Relaxed structures: amorphous Si50B44K6 oxide

A learned potential made each cell by melting and quenching, and DFT then relaxed it at 0 K.

A cell of the glass, with its volume free (B16K2O61Si18), relaxed in r2SCAN+rVV10:
97
Lattice="11.136 0 0 0 11.136 0 0 0 11.136" pbc="T T T"
O 6.966 8.901 0.143
O 0.993 3.067 0.245
O 9.468 5.765 0.872
B 7.479 1.516 1.006
B 6.978 8.331 1.382
B 1.549 2.879 1.466
O 7.911 0.39 1.638
O 7.31 2.715 1.642
O 6.29 7.159 1.576
O 2.35 1.779 1.709
O 11.134 8.348 1.651
O 5.784 4.905 2.132
B 6.664 5.955 2.102
B 9.156 6.097 2.186
O 4.853 2.463 2.365
O 1.32 3.817 2.438
O 7.643 8.954 2.402
Si 6.171 3.386 2.565
O 7.908 5.771 2.652
B 11.004 7.653 2.745
Si 3.479 1.839 2.901
K 0.735 10.494 2.87
Si 7.735 10.502 2.874
O 10.062 6.644 3.011
O 3.698 0.316 3.407
O 6.298 10.832 3.543
B 2.042 3.894 3.616
O 0.692 7.945 3.863
O 9.012 10.667 3.884
O 2.846 2.853 4.012
O 6.665 3.416 4.099
O 1.947 5.048 4.31
O 8.553 1.997 4.392
Si 4.94 10.984 4.386
O 4.226 5.578 4.675
B 7.68 2.929 4.869
B 2.917 5.844 4.863
O 5.801 7.366 5.037
Si 9.121 0.642 5.101
O 4.477 9.629 5.134
B 5.339 6.099 5.291
O 5.146 1.095 5.382
Si 0.995 7.57 5.382
O 10.713 0.833 5.493
O 2.501 6.954 5.543
Si 5.465 8.635 6.005
O 7.831 3.403 6.143
O 11.084 6.539 6.058
O 5.955 5.276 6.169
O 1.037 8.978 6.177
O 8.149 0.254 6.285
O 8.517 5.93 6.276
O 6.691 9.511 6.487
O 1.45 2.517 6.63
B 4.979 1.235 6.743
Si 7.398 4.849 6.717
Si 0.375 1.295 6.873
Si 9.774 6.629 6.986
O 4.049 2.118 7.17
O 4.718 7.884 7.256
O 9.486 8.187 7.306
O 1.315 0.073 7.424
Si 7.139 10.842 7.491
O 5.716 0.531 7.612
Si 2.733 2.887 7.58
Si 1.445 9.618 7.601
O 3.147 4.486 7.687
O 10.404 1.747 7.951
B 3.592 8.022 7.984
O 2.952 9.232 8.015
O 9.82 10.612 8.181
O 7.291 4.758 8.321
O 10.016 5.906 8.422
O 8.008 1.037 8.502
B 9.595 0.808 8.639
Si 9.991 9.088 8.562
O 3.091 6.965 8.72
O 0.478 8.92 8.744
O 7.173 9.878 8.856
O 0.387 4.226 9.037
Si 3.519 5.413 8.988
O 2.303 2.48 9.112
B 10.307 4.801 9.169
O 6.922 7.242 9.216
O 5.048 5.363 9.503
Si 6.632 5.67 9.476
Si 7.525 8.641 9.791
B 8.155 1.17 9.892
O 9.174 8.55 9.861
Si 1.539 3.605 9.978
O 9.493 0.999 10.095
O 9.46 4.383 10.143
O 2.576 4.866 10.219
O 7.21 1.479 10.796
K 0.776 7.161 10.775
O 7.387 5.29 10.881
B 8.742 5.134 11.027
